Relaxed structures: amorphous SiO2/HfO2 with an oxide layer of 75% Li and 25% Bi

Each slab has the added oxide between SiO2 below and HfO2 above. Learned potentials melted, quenched and relaxed it. DFT then relaxed only its middle, for up to 12 steps.

A slab (Bi2Hf24Li6O102Si24), relaxed in r2SCAN:
158
Lattice="10.5 0 0 0 10.5 0 0 0 28" pbc="T T F"
O 4.816 9.271 5.414
O 5.303 1.534 5.54
O 2.946 6.941 5.637
O 7.318 10.379 5.625
O 1.127 8.597 5.728
O 5.71 4.229 5.841
Si 5.718 0.02 5.988
O 1.994 0.681 6.057
O 5.503 6.865 6.122
Si 4.252 7.87 6.13
O 0.053 6.23 6.204
O 7.854 5.862 6.34
Si 1.434 7.113 6.323
O 9.991 10.393 6.331
Si 5.011 2.874 6.422
O 3.381 3.003 6.388
O 0.699 2.908 6.497
Si 8.499 0.38 6.637
O 8.59 2.023 6.615
Si 6.28 5.552 6.628
Si 1.025 9.971 6.556
Si 2.096 2.129 6.813
Si 9.253 5.872 7.172
Si 9.8 2.844 7.345
O 5.594 0.103 7.611
O 3.852 8.416 7.597
O 9.397 4.352 7.711
O 1.685 7.072 7.942
O 5.571 2.79 7.967
O 1.512 9.627 8.086
O 8.112 10.235 8.08
O 6.005 5.307 8.229
O 2.183 1.842 8.418
O 9.069 6.907 8.435
Si 2.499 8.381 8.478
O 10.091 1.973 8.681
Si 6.66 10.375 8.793
Si 5.738 3.947 9.106
O 6.761 8.697 9.192
Si 1.018 2.181 9.512
Si 8.122 7.736 9.521
O 4.229 4.025 9.7
O 1.508 3.673 9.998
O 2.855 8.119 10.034
O 6.37 0.674 10.138
Li 5.114 8.132 10.066
O 6.852 3.941 10.242
O 9.241 8.648 10.267
O 7.324 6.627 10.387
Si 2.931 4.118 10.645
O 0.935 1.326 10.839
O 2.822 5.655 11.074
Si 7.37 5.205 11.206
O 0.693 7.197 11.32
Si 2.313 7.164 11.366
O 4.929 9.339 11.474
Si 5.911 0.084 11.637
O 8.887 4.923 11.588
Si 10.165 8.425 11.602
O 3.308 3.259 11.982
O 0.706 9.622 11.992
Li 3.192 9.531 12.198
Si 0.964 0.699 12.352
O 5.129 1.324 12.351
O 6.314 5.374 12.407
O 7.248 10.105 12.41
O 3.063 7.71 12.641
O 9.066 8.165 12.737
O 2.592 0.826 12.791
Li 4.942 7.888 12.793
Li 4.609 4.668 12.859
Si 3.771 1.991 12.955
Bi 9.637 3.801 13.198
O 10.493 1.299 13.415
Si 7.774 8.908 13.423
O 6.579 7.836 13.701
O 0.27 5.404 13.976
O 7.841 4.093 14.289
O 4.066 2.666 14.367
O 4.726 5.346 14.523
Hf 6.777 5.858 14.459
O 8.313 9.641 14.728
Li 9.569 0.746 14.988
Li 3.09 6.471 15.02
O 8.606 6.607 15.051
Si 10.201 6.364 15.161
O 0.664 7.661 15.346
Hf 4.494 3.881 16.021
O 6.252 5.251 16.423
O 10.27 2.686 16.463
O 2.847 5.065 16.513
O 10.402 5.418 16.549
O 3.375 7.643 16.497
O 8.162 1.23 16.6
O 10.194 10.317 16.569
Bi 8.126 3.5 16.698
Hf 8.097 9.432 16.698
O 6.165 10.308 16.681
O 2.857 10.118 16.778
Hf 1.132 8.937 16.876
O 3.048 2.585 16.957
O 6.615 7.919 17.034
O 5.839 2.724 17.07
Hf 1.321 3.734 17.161
Hf 4.702 9.03 17.234
O 9.419 8.047 17.474
Hf 6.6 1.214 18.142
Hf 9.855 1.226 18.116
Hf 2.732 1.034 18.235
Hf 6.306 6.3 18.197
Hf 3.055 6.413 18.154
Hf 10.04 6.432 18.301
O 1.337 7.552 18.308
O 1.108 2.319 18.574
O 4.662 5.094 18.621
O 8.181 5.49 18.598
O 4.637 0.112 18.671
O 8.25 2.492 18.678
O 1.245 5.055 18.709
O 4.662 7.673 18.694
O 1.117 10.296 18.676
O 8.19 10.288 18.659
O 2.933 1.035 20.337
O 6.429 1.031 20.339
O 9.934 1.03 20.343
O 2.936 6.285 20.345
O 6.431 6.281 20.348
O 9.93 6.281 20.348
O 2.928 3.758 20.54
O 6.429 3.757 20.539
O 9.934 3.754 20.539
O 2.929 9.009 20.543
O 6.432 9.004 20.538
O 9.931 9.005 20.534
Hf 1.181 4.869 20.832
Hf 4.68 4.871 20.833
Hf 8.183 4.871 20.83
Hf 1.18 10.121 20.824
Hf 4.682 10.119 20.825
Hf 8.18 10.12 20.825
Hf 2.93 2.282 21.925
Hf 6.429 2.283 21.923
Hf 9.931 2.284 21.926
Hf 2.93 7.535 21.929
Hf 6.432 7.533 21.93
Hf 9.931 7.537 21.927
O 1.188 0.989 22.298
O 4.682 0.989 22.297
O 8.174 0.992 22.295
O 1.187 6.241 22.301
O 4.681 6.238 22.307
O 8.183 6.241 22.303
O 1.179 3.429 22.358
O 4.677 3.429 22.353
O 8.182 3.431 22.35
O 1.177 8.682 22.352
O 4.682 8.678 22.351
O 8.182 8.682 22.351

A slab (Bi2Hf24Li6O102Si24), relaxed in r2SCAN:
158
Lattice="10.5 0 0 0 10.5 0 0 0 28" pbc="T T F"
O 3.835 1.949 5.254
O 5.42 7.312 5.252
O 4.566 9.791 5.336
O 7.179 9.641 5.414
O 4.214 4.76 5.501
O 2.009 0.063 5.687
O 0.617 8.298 5.744
O 9.753 10.49 5.746
O 2.869 7.014 5.791
Si 5.799 8.831 5.819
Si 3.579 0.453 5.897
O 0.619 5.64 5.88
Si 4.319 6.324 5.996
O 7.817 1.751 6.103
Si 3.627 3.347 6.1
Si 8.202 0.136 6.226
Si 0.658 9.84 6.242
O 2.006 3.444 6.277
Si 1.352 7.005 6.34
O 9.778 3.491 6.388
Si 0.667 4.243 6.71
Si 8.435 2.931 7.088
O 5.976 8.555 7.412
O 3.978 0.544 7.475
O 4.425 3.103 7.495
O 7.401 4.099 7.611
O 4.625 6.351 7.599
O 8.092 10.269 7.821
O 0.725 9.852 7.851
O 1.272 7.04 7.973
Si 4.677 1.736 8.334
O 0.771 4.534 8.308
Si 5.634 7.336 8.425
O 8.822 2.155 8.455
O 6.238 1.427 8.658
Si 1.042 8.485 8.792
Si 7.788 0.97 8.869
O 6.863 6.361 8.874
Si 7.648 4.989 9.03
O 9.197 5.753 9.539
O 10.194 8.247 9.647
Si 0.199 4.942 9.721
O 4.907 7.922 9.728
O 2.342 8.672 9.688
O 3.975 1.931 9.766
O 8.067 0.415 10.334
O 7.351 4.014 10.26
O 1.511 5.601 10.431
Si 9.3 7.407 10.687
Si 3.596 8.278 10.678
O 7.917 8.262 10.823
O 0.045 3.793 10.88
Si 4.008 2.629 11.218
O 5.019 3.889 11.36
O 3.839 9.721 11.392
O 2.539 3.206 11.519
Si 7.771 9.776 11.454
Si 1.458 4.383 11.564
Si 6.643 3.99 11.777
O 3.39 7.153 11.763
O 9.927 6.874 11.992
O 6.301 10.082 12.027
Li 4.862 6.065 12.117
O 4.41 1.551 12.355
O 6.744 5.471 12.406
Si 4.787 10.461 12.44
O 8.807 10.055 12.644
O 7.099 2.804 12.719
Li 1.68 7.077 12.839
O 1.491 5.091 12.961
Li 8.034 1.335 13.268
O 4.596 10.088 13.989
Bi 8.269 5.805 14.171
O 9.989 4.471 14.545
Si 0.968 5.155 14.536
Li 6.376 2.974 14.583
Bi 9.389 9.492 14.644
O 1.073 6.743 14.809
Li 2.753 2.482 15.018
O 2.332 0.637 15.094
Si 3.444 9.94 15.136
O 8.197 0.628 15.176
O 7.165 4.429 15.211
O 2.914 8.436 15.153
O 1.989 4.15 15.262
O 7.988 8.094 15.259
Li 9.92 2.894 15.62
O 4.005 10.247 16.641
Hf 2.031 7.502 16.712
O 6.058 2.503 16.837
O 3.276 5.916 16.906
O 8.549 5.98 16.948
O 0.78 2.426 16.987
O 3.334 2.546 16.954
O 8.605 2.665 16.965
O 6.01 6.086 17.048
O 1.054 9.478 16.995
Hf 7.372 0.937 17.083
O 0.766 5.85 17.098
O 6.506 9.558 17.087
Hf 7.295 7.656 17.176
Hf 2.205 0.843 17.3
Hf 7.359 4.314 17.273
Hf 2.15 4.237 17.359
O 3.608 8.009 18.182
O 8.963 0.522 18.254
O 8.895 8.006 18.357
Hf 4.888 9.606 18.449
Hf 4.757 2.544 18.497
Hf 9.968 2.523 18.526
Hf 9.933 6.039 18.518
Hf 4.617 6.144 18.469
Hf 10.294 9.467 18.586
O 3.599 0.767 18.819
O 3.628 4.298 18.782
O 8.86 4.293 18.791
O 6.186 0.88 18.915
O 6.13 4.207 18.931
O 0.9 0.776 18.986
O 0.867 4.154 18.991
O 0.875 7.696 18.962
O 6.078 7.793 18.97
O 4.975 2.527 20.63
O 10.23 2.511 20.631
O 4.979 6.017 20.63
O 10.233 6.014 20.632
O 4.977 9.514 20.622
O 10.227 9.52 20.625
O 2.254 2.521 20.829
O 7.503 2.52 20.824
O 2.257 6.018 20.825
O 7.509 6.015 20.819
O 2.254 9.519 20.818
O 7.501 9.516 20.829
Hf 1.139 0.768 21.111
Hf 6.391 0.769 21.111
Hf 1.141 4.269 21.117
Hf 6.388 4.269 21.114
Hf 1.141 7.769 21.109
Hf 6.39 7.764 21.111
Hf 3.725 2.52 22.215
Hf 8.975 2.516 22.213
Hf 3.726 6.019 22.215
Hf 8.974 6.014 22.212
Hf 3.725 9.518 22.206
Hf 8.977 9.515 22.21
O 2.578 0.767 22.637
O 5.017 0.77 22.578
O 7.828 0.769 22.638
O 10.268 0.764 22.585
O 2.577 4.272 22.646
O 5.019 4.271 22.589
O 7.827 4.269 22.641
O 10.268 4.264 22.587
O 2.578 7.772 22.636
O 5.019 7.769 22.582
O 7.828 7.761 22.638
O 10.268 7.771 22.579

A slab (Bi2Hf24Li6O102Si24), relaxed in r2SCAN:
158
Lattice="10.5 0 0 0 10.5 0 0 0 28" pbc="T T F"
O 3.696 0.195 5.329
O 1.957 2.213 5.367
O 0.95 10.071 5.416
O 6.264 9.827 5.53
O 7.103 7.134 5.703
O 8.821 9.131 5.713
Si 2.177 0.62 5.79
O 6.562 4.452 5.797
O 9.173 5.46 5.793
O 1.336 4.87 5.883
O 0.394 7.495 6.044
O 3.919 3.954 6.142
Si 5.102 0.3 6.186
Si 2.313 3.588 6.233
Si 7.601 5.665 6.24
Si 7.304 8.705 6.158
Si 10.387 9.056 6.2
O 5.554 1.892 6.306
Si 0.138 5.901 6.394
Si 5.445 3.518 6.6
O 2.238 0.575 7.398
O 10.259 9.547 7.743
O 4.855 10.169 7.67
O 2.057 3.175 7.781
O 6.982 8.707 7.771
O 7.612 5.646 7.862
O 0.058 5.784 8.009
O 5.776 3.847 8.19
Si 1.889 1.726 8.465
Si 5.565 8.991 8.536
O 4.657 7.613 8.575
O 0.335 1.472 8.862
Si 6.919 4.729 8.994
Si 10.296 10.442 9.072
O 8.69 0.02 9.244
O 1.893 7.296 9.281
Si 0.667 6.173 9.459
Li 8.07 7.26 9.493
Si 3.494 7.299 9.727
O 2.78 1.683 9.797
O 6.281 9.483 9.925
O 7.465 3.587 10.003
O 6.529 6.011 9.977
O 1.325 4.866 10.122
O 3.728 5.798 10.292
O 9.876 6.564 10.431
O 0.48 9.796 10.363
Si 7.613 10.32 10.446
O 7.367 1.315 10.843
O 5.064 2.31 10.833
Li 9.133 2.731 10.776
O 3.824 8.454 10.837
Si 3.51 2.135 11.227
Si 2.554 5.056 11.177
Si 6.542 2.75 11.376
O 8.578 9.322 11.432
Si 6.369 5.857 11.628
O 2.977 3.63 11.699
O 9.393 4.192 11.763
Si 10.178 9.652 11.806
Si 9.336 5.728 11.883
O 6.084 4.347 11.985
O 7.84 6.444 12.107
Li 2.413 9.999 12.114
O 2.081 6.163 12.28
O 5.256 6.816 12.29
Si 4.734 8.365 12.25
O 3.169 1.121 12.386
O 0.611 8.464 12.424
O 6.004 9.267 12.543
O 10.291 0.497 12.634
O 7 2.309 12.892
Li 7.689 8.433 12.969
O 10.129 6.279 13.201
Si 1.029 7.052 13.158
O 3.523 8.76 13.254
Li 2.598 1.399 14.234
O 8.371 9.756 14.354
Bi 7.172 3.55 14.549
O 1.643 10.067 14.525
O 1.764 7.414 14.565
Bi 6.294 10.421 14.623
Hf 10.227 0.727 14.702
Si 2.661 8.85 14.653
O 8.669 2.049 15.094
O 5.55 2.495 15.262
O 1.047 1.996 15.362
O 6.444 8.481 15.641
O 3.639 8.708 15.886
O 10.148 7.811 16.163
Hf 8.55 8.797 16.257
O 9.654 0.051 16.576
O 0.486 5.371 16.714
O 6.363 5.95 16.656
O 6.75 0.576 16.787
O 3.388 0.961 16.895
O 3.332 3.479 16.876
O 3.319 6.313 16.887
Hf 5.049 7.422 16.93
Hf 1.392 7.117 16.968
Hf 8.541 1.814 17.212
Hf 5.021 2.312 17.22
Hf 1.715 2.302 17.286
O 7.161 3.273 17.336
O 10.132 2.878 17.663
O 1.74 8.858 18.008
O 7.88 8.628 18.084
O 4.948 8.953 18.265
Hf 3.338 4.899 18.424
Hf 6.717 5.021 18.367
Hf 3.195 10.12 18.409
Hf 10.436 4.748 18.47
O 5.047 3.765 18.642
Hf 6.66 10.072 18.585
Li 0.198 10.003 18.692
O 1.626 0.949 18.837
O 1.721 3.7 18.791
O 8.592 5.645 18.801
O 8.295 0.917 18.95
O 5.049 0.993 18.907
O 1.477 6.257 18.886
O 5.059 6.312 18.869
O 3.283 5.03 20.575
O 6.785 5.029 20.572
O 10.281 5.028 20.574
O 3.276 10.279 20.575
O 6.78 10.279 20.575
O 10.279 10.279 20.576
O 3.284 2.307 20.775
O 6.786 2.308 20.772
O 10.284 2.307 20.774
O 3.283 7.558 20.77
O 6.782 7.557 20.767
O 10.284 7.557 20.77
Hf 1.532 1.195 21.061
Hf 5.036 1.197 21.06
Hf 8.534 1.194 21.061
Hf 1.533 6.446 21.057
Hf 5.032 6.445 21.055
Hf 8.533 6.445 21.055
Hf 3.284 3.781 22.162
Hf 6.786 3.784 22.16
Hf 10.284 3.781 22.162
Hf 3.282 9.032 22.16
Hf 6.781 9.029 22.159
Hf 10.281 9.031 22.16
O 1.534 5.076 22.53
O 5.036 5.077 22.529
O 8.533 5.08 22.533
O 1.53 10.327 22.534
O 5.03 10.328 22.532
O 8.531 10.328 22.536
O 1.533 2.635 22.589
O 5.037 2.637 22.586
O 8.534 2.638 22.586
O 1.532 7.886 22.582
O 5.033 7.885 22.583
O 8.53 7.886 22.579

A slab (Bi2Hf24Li6O102Si24), relaxed in r2SCAN:
158
Lattice="10.5 0 0 0 10.5 0 0 0 28" pbc="T T F"
O 6.327 1.685 5.432
O 8.274 3.358 5.351
O 5.627 4.313 5.666
O 10.084 5.055 5.76
O 4.597 10.316 5.792
O 1.891 0.118 5.891
Si 6.782 3.162 5.923
O 0.167 2.249 6.065
Si 9.652 3.538 6.207
O 1.067 7.062 6.213
O 9.02 7.674 6.232
O 9.786 10.264 6.192
O 7.184 9.766 6.294
Si 5.993 0.391 6.36
O 3.271 8.268 6.432
O 3.303 5.57 6.507
Si 3.222 9.884 6.512
Si 0.534 0.724 6.595
Si 10.114 6.482 6.57
Si 8.67 9.215 6.723
Si 4.653 4.762 6.932
Si 2.508 6.942 6.924
O 6.888 3.154 7.551
O 4.352 3.371 7.768
O 9.363 3.619 7.79
O 5.704 0.952 7.884
O 5.41 5.811 7.898
O 3.261 10.345 8.064
O 0.81 0.624 8.224
O 9.987 6.098 8.162
O 8.748 9.251 8.344
Si 5.638 2.513 8.357
O 2.224 7.022 8.517
Li 2.773 3.127 8.822
Si 9.175 4.836 8.829
O 6.569 7.898 8.842
Si 2.168 0.381 9.114
O 7.698 5.417 9.093
Si 6.348 6.304 9.098
O 1.852 4.544 9.439
Si 7.835 8.692 9.559
O 2.716 1.693 9.794
Si 2.219 6.128 9.825
O 5.713 2.716 9.916
O 9.739 4.401 10.273
O 1.742 9.803 10.263
O 3.671 6.44 10.389
O 8.838 7.74 10.428
O 7.172 9.722 10.635
O 6.081 6.143 10.719
Si 0.803 4.449 10.791
O 1.134 6.085 11.032
Si 5.551 3.078 11.51
Si 4.67 5.859 11.492
Li 2.466 1.876 11.63
O 4.44 4.288 11.625
Li 7.947 5.173 11.582
O 1.127 3.318 11.8
Si 1.618 9.604 11.884
O 6.961 3.609 12.035
Si 9.384 7.903 11.97
O 0.171 8.836 12.118
O 2.82 8.535 12.217
O 4.791 1.884 12.279
Si 6.93 9.524 12.253
O 9.55 6.385 12.511
O 5.414 9.018 12.621
O 1.72 0.424 12.779
O 8.084 8.504 12.765
O 4.522 6.607 12.909
O 7.086 0.401 13.069
Si 4.076 8.189 13.156
Bi 8.453 2.651 13.596
Li 1.085 2.993 13.574
Si 9.894 5.762 14.008
Bi 5.294 0.961 14.092
O 8.684 4.708 14.123
O 0.816 4.897 14.051
Li 1.072 0.716 14.602
O 3.741 8.455 14.678
O 10.291 2.237 14.842
O 6.665 2.459 14.83
O 2.894 3.433 14.929
O 10.169 7 14.985
Si 1.935 4.71 15.221
Li 4.59 5.201 15.281
O 2.689 6.062 15.593
O 1.583 1.302 16.563
O 4.886 1.373 16.602
O 1.192 4.13 16.605
O 5.14 6.575 16.576
Hf 3.379 7.85 16.613
O 8.406 1.328 16.684
O 4.965 3.901 16.73
O 1.425 8.792 16.666
O 8.363 9.1 16.683
O 8.453 3.796 16.772
O 8.293 6.585 16.781
Hf 9.988 7.858 16.797
O 5.088 9.103 16.767
Hf 10.125 2.459 16.851
Hf 3.249 2.51 16.964
Hf 6.727 2.554 16.988
Hf 6.705 7.777 17.198
O 10.384 6.362 18.109
Hf 1.486 10.331 18.142
Hf 4.948 5.248 18.221
Hf 8.463 5.16 18.215
O 3.118 6.358 18.192
Hf 4.921 10.461 18.238
Hf 8.462 10.464 18.214
O 10.27 1.029 18.332
Hf 1.47 5.197 18.347
O 6.656 1.09 18.433
O 3.19 1.072 18.465
O 3.134 3.781 18.614
O 6.65 6.346 18.631
O 3.225 9.037 18.565
O 10.159 9.046 18.63
O 6.701 3.832 18.66
O 10.23 3.82 18.686
O 6.736 9.074 18.741
O 1.448 4.938 20.34
O 4.95 4.942 20.341
O 8.441 4.942 20.342
O 1.448 10.187 20.335
O 4.949 10.19 20.337
O 8.44 10.191 20.336
O 1.452 2.411 20.531
O 4.953 2.414 20.536
O 8.451 2.415 20.534
O 1.451 7.661 20.533
O 4.951 7.663 20.537
O 8.45 7.664 20.535
Hf 3.202 3.527 20.822
Hf 6.701 3.531 20.825
Hf 10.202 3.527 20.823
Hf 3.203 8.776 20.82
Hf 6.7 8.78 20.823
Hf 10.201 8.775 20.819
Hf 1.451 0.939 21.918
Hf 4.952 0.941 21.922
Hf 8.45 0.942 21.921
Hf 1.451 6.19 21.923
Hf 4.952 6.191 21.926
Hf 8.45 6.192 21.926
O 3.201 2.086 22.348
O 6.702 2.088 22.349
O 10.203 2.087 22.347
O 3.201 4.896 22.296
O 6.699 4.898 22.304
O 10.2 4.896 22.294
O 3.2 7.338 22.35
O 10.202 7.338 22.348
O 3.2 10.145 22.291
O 6.699 10.147 22.298
O 10.199 10.146 22.288
O 6.702 7.34 22.351

A slab (Bi2Hf24Li6O102Si24), relaxed in r2SCAN:
158
Lattice="10.5 0 0 0 10.5 0 0 0 28" pbc="T T F"
O 10.432 10.447 5.021
O 2.629 0.649 5.121
O 0.204 5.222 5.119
O 7.85 9.579 5.144
O 2.8 4.302 5.238
O 0.784 2.546 5.299
O 8.093 5.905 5.309
O 5.471 4.987 5.35
O 6.049 7.687 5.503
O 9.876 7.841 5.472
O 5.212 10.276 5.517
Si 1.084 0.961 5.602
Si 1.238 4.073 5.7
Si 9.383 9.387 5.714
O 4.524 2.376 5.834
Si 6.55 6.152 5.817
Si 9.622 6.257 5.819
Si 4.257 4.004 5.933
Si 6.425 9.243 5.902
Si 4.026 0.804 5.99
O 1.032 0.646 7.19
O 1.184 4.244 7.312
O 9.28 9.691 7.319
O 6.723 6.075 7.411
O 9.85 6.064 7.438
O 3.598 0.367 7.523
O 4.113 4.438 7.491
O 6.734 9.429 7.504
Si 2.177 0.593 8.312
Si 0.467 5.274 8.332
Si 8.024 10.09 8.267
O 7.815 1.216 8.358
O 5.628 2.714 8.637
Si 4.781 4.058 8.882
O 1.606 6.254 8.881
Si 6.744 6.245 9.044
O 2.127 2.008 9.106
Si 6.961 2.15 9.328
O 10.293 4.481 9.548
O 1.995 10.017 9.507
O 5.683 5.164 9.579
O 6.175 7.641 9.603
O 7.935 3.322 9.731
O 8.163 5.911 9.764
O 8.152 9.623 9.81
O 3.662 3.861 9.999
O 3.598 7.426 9.981
O 4.848 9.782 10.157
Si 8.841 4.512 10.277
Si 2.119 6.864 10.272
Si 2.838 2.56 10.43
Si 4.935 8.2 10.477
O 6.36 1.412 10.621
O 1.05 8 10.716
Si 1.262 9.61 10.92
O 10.332 10.368 10.942
Si 5.089 0.553 11.091
O 3.778 1.461 11.132
Si 8.843 9.8 11.297
O 2.1 5.807 11.483
O 1.866 3.148 11.561
O 9.106 4.265 11.841
Li 4.758 6.024 12.142
O 4.977 8.004 12.075
O 8.79 8.46 12.137
O 8.187 0.505 12.219
O 6.546 5.67 12.392
O 1.957 9.813 12.352
Si 2.287 4.504 12.463
O 5.554 0.093 12.593
Bi 9.93 6.701 12.648
Li 5.745 3.925 12.912
Bi 10.221 2.821 12.983
O 3.795 4.495 12.963
Si 6.963 0.693 13.29
O 1.037 4.447 13.494
O 6.731 2.244 13.661
Si 6.99 6.052 13.872
O 0.743 7.581 14.007
Hf 5.141 8.746 13.967
O 8.609 6.078 14.196
Hf 1.552 9.28 14.328
O 6.514 7.465 14.5
O 7.073 10.177 14.534
O 3.9 7.268 14.587
O 9.244 3.155 14.732
O 6.244 4.816 14.722
Li 4.148 5.157 14.666
O 3.623 10.001 14.655
O 10.355 10.221 14.751
Hf 7.426 3.274 15.353
Li 9.15 6.614 16.032
Hf 8.818 10.279 16.001
O 2.218 1.387 16.31
O 3.01 5.21 16.252
O 2.177 8.654 16.338
O 7.694 1.53 16.414
Hf 3.611 7.16 16.546
O 8.264 8.476 16.613
Hf 3.474 10.36 16.695
O 8.014 4.729 16.761
O 4.991 8.868 16.782
Li 3.839 2.707 17.009
O 5.723 3.345 17.006
O 10.47 5.877 17.365
O 10.039 0.322 17.478
O 5.401 6.549 17.459
O 4.765 1.062 17.564
Hf 1.704 4.93 17.702
O 0.11 3.283 17.811
Hf 6.674 8.243 17.789
Hf 1.054 1.459 17.905
Hf 6.365 4.925 18.005
Hf 6.543 1.671 18.078
Li 1.29 8.494 18.105
Hf 9.271 4.597 18.322
O 2.487 6.708 18.34
O 2.596 3.189 18.409
O 7.27 10.236 18.42
O 2.293 10.293 18.461
O 7.889 6.485 18.58
O 7.62 3.303 18.881
O 6.339 8.364 19.863
O 1.023 4.989 19.951
O 6.209 5.221 20.027
O 1.049 1.462 20.081
O 1.073 8.388 20.127
O 6.396 1.514 20.209
O 3.662 5.017 20.211
O 3.584 8.479 20.152
O 3.601 1.361 20.297
Hf 2.761 3.225 20.439
Hf 7.588 10.174 20.445
O 8.857 4.718 20.501
Hf 2.555 6.68 20.457
Hf 2.473 10.176 20.521
Hf 7.798 6.544 20.628
O 8.832 8.57 20.672
O 8.907 1.086 21.097
Hf 7.709 3.023 21.587
Hf 5.071 8.452 21.566
Hf 10.435 4.903 21.685
Hf 5.191 5.153 21.72
Hf 10.494 8.245 21.723
Hf 5.123 1.266 21.819
Hf 0.168 1.566 21.818
O 4.348 3.23 21.889
O 1.432 3.229 21.964
O 1.241 6.656 22.027
O 6.42 6.982 22.002
O 6.367 9.989 22.014
O 9.301 6.596 22.146
O 3.928 6.77 22.055
O 3.817 10.113 22.128
O 0.84 10.14 22.171
O 9.519 3.176 22.527
O 6.88 4.509 22.506
O 6.649 1.956 22.826

A slab (Bi2Hf24Li6O102Si24), relaxed in r2SCAN:
158
Lattice="10.5 0 0 0 10.5 0 0 0 28" pbc="T T F"
O 8.019 7.15 5.221
O 6.321 9.27 5.326
O 5.318 6.712 5.472
O 4.869 4.063 5.613
O 8.17 0.663 5.676
O 5.598 1.404 5.848
Si 6.573 7.713 5.799
O 0.346 6.641 5.868
O 3.066 2.214 6.026
Si 6.651 0.181 6.113
O 2.818 5.676 6.119
Si 4.449 5.534 6.213
O 0.367 1.914 6.264
Si 4.62 2.615 6.346
Si 9.285 6.987 6.259
O 8.524 3.012 6.445
Si 9.27 1.555 6.541
O 1.88 10.378 6.591
Si 1.857 1.486 6.823
Si 1.638 6.504 6.87
O 9.398 8.479 6.912
O 8.886 5.684 7.142
O 2.342 7.92 7.19
O 6.735 7.722 7.418
Si 8.494 4.187 7.558
O 6.513 10.289 7.711
O 4.791 5.529 7.808
Si 1.972 9.331 7.824
O 9.37 0.597 7.864
O 4.869 2.918 7.947
Si 9.541 9.507 8.168
O 7.057 4.287 8.258
O 1.124 5.967 8.336
O 2.27 1.735 8.411
Si 6.81 8.898 8.528
O 9.59 3.572 8.586
Si 5.484 4.293 8.603
O 0.569 9.319 8.661
O 3.149 9.835 8.816
O 8.375 9.046 9.175
Si 1.819 2.289 9.844
O 2.189 3.886 9.765
Si 1.431 5.344 9.818
O 5.891 8.837 9.78
Si 3.664 0.109 10.185
Si 9.765 3.516 10.191
O 5.279 4.015 10.171
O 4.834 1.277 10.293
O 0.295 2.278 10.439
O 10.471 4.958 10.554
O 2.376 1.035 10.721
O 2.207 6.438 10.673
Si 5.042 2.703 11.114
Li 7.072 9.315 11.065
O 8.53 3.256 11.16
O 3.779 9.499 11.351
Bi 1.633 7.969 11.95
O 3.747 3.06 11.992
O 6.255 2.6 12.164
Li 9.441 5.742 12.176
O 8.115 0.836 12.317
Li 0.728 0.951 12.382
Si 7.834 2.455 12.424
O 7.763 6.236 12.505
O 5.878 8.316 12.543
O 8.327 8.814 12.653
Si 4.408 8.944 12.769
O 0.583 6.555 13.077
Si 7.255 7.587 13.094
O 3.346 7.748 13.109
O 1.835 4.228 13.191
Si 2.843 2.966 13.326
O 2.077 1.557 13.418
Si 8.59 10.227 13.429
O 10.161 0.015 13.746
O 8.404 2.981 13.81
O 4.376 10.145 13.832
Si 1.176 5.419 14.082
O 3.691 2.949 14.716
O 7.088 7.485 14.713
O 10.351 4.879 14.806
O 7.879 10.188 14.882
Hf 3.145 0.704 15.032
Bi 4.505 5.258 15.128
O 2.335 5.97 15.085
O 1.948 9.509 15.115
Li 8.613 6.309 15.205
Hf 9.162 3.513 15.632
O 9.758 8.329 15.724
Hf 10.306 10.33 15.83
O 7.81 4.762 16.142
O 4.273 7.226 16.096
O 1.377 1.257 16.211
Hf 2.405 7.987 16.3
Hf 7.431 8.689 16.285
O 9.162 1.598 16.377
O 4.372 0.534 16.573
O 4.772 4.953 17.131
O 1.055 6.777 17.181
O 8.211 7.057 17.232
O 10.045 4.13 17.508
O 0.861 9.422 17.514
O 8.716 9.81 17.472
O 5.946 8.622 17.65
Hf 9.966 7.944 17.727
Hf 1.437 1.654 18.142
O 2.143 3.425 18.053
Hf 4.743 6.778 18.088
O 3.401 8.544 18.052
Hf 8.253 1.355 18.223
O 7.489 3.183 18.235
Hf 8.191 5.078 18.17
Hf 4.751 10.184 18.28
Hf 1.216 5.103 18.414
Li 5.387 3.9 18.695
O 6.426 0.716 18.849
O 2.973 0.673 18.926
O 10.115 1.281 18.946
O 6.441 5.954 18.921
O 3.002 6.061 18.925
O 9.923 6.199 18.982
Li 1.989 9.312 19.007
O 1.26 4.738 20.566
O 4.755 4.74 20.569
O 8.264 4.742 20.568
O 1.255 9.989 20.561
O 4.765 9.991 20.562
O 8.259 9.992 20.561
O 1.264 2.018 20.749
O 4.758 2.018 20.754
O 8.261 2.018 20.754
O 1.261 7.264 20.759
O 4.76 7.266 20.756
O 8.258 7.267 20.757
Hf 3.01 0.9 21.04
Hf 6.509 0.901 21.043
Hf 10.011 0.898 21.041
Hf 6.508 6.15 21.048
Hf 3.01 6.147 21.051
Hf 10.009 6.148 21.051
Hf 1.262 3.482 22.147
Hf 4.759 3.483 22.149
Hf 8.263 3.483 22.148
Hf 1.26 8.733 22.146
Hf 4.761 8.735 22.145
Hf 8.259 8.738 22.146
O 3.005 4.774 22.525
O 6.51 4.777 22.519
O 10.014 4.776 22.525
O 3.007 10.024 22.508
O 6.512 10.03 22.517
O 10.009 10.028 22.516
O 3.009 2.33 22.574
O 6.509 2.336 22.57
O 10.013 2.333 22.568
O 3.012 7.584 22.577
O 6.508 7.587 22.574
O 10.008 7.586 22.574
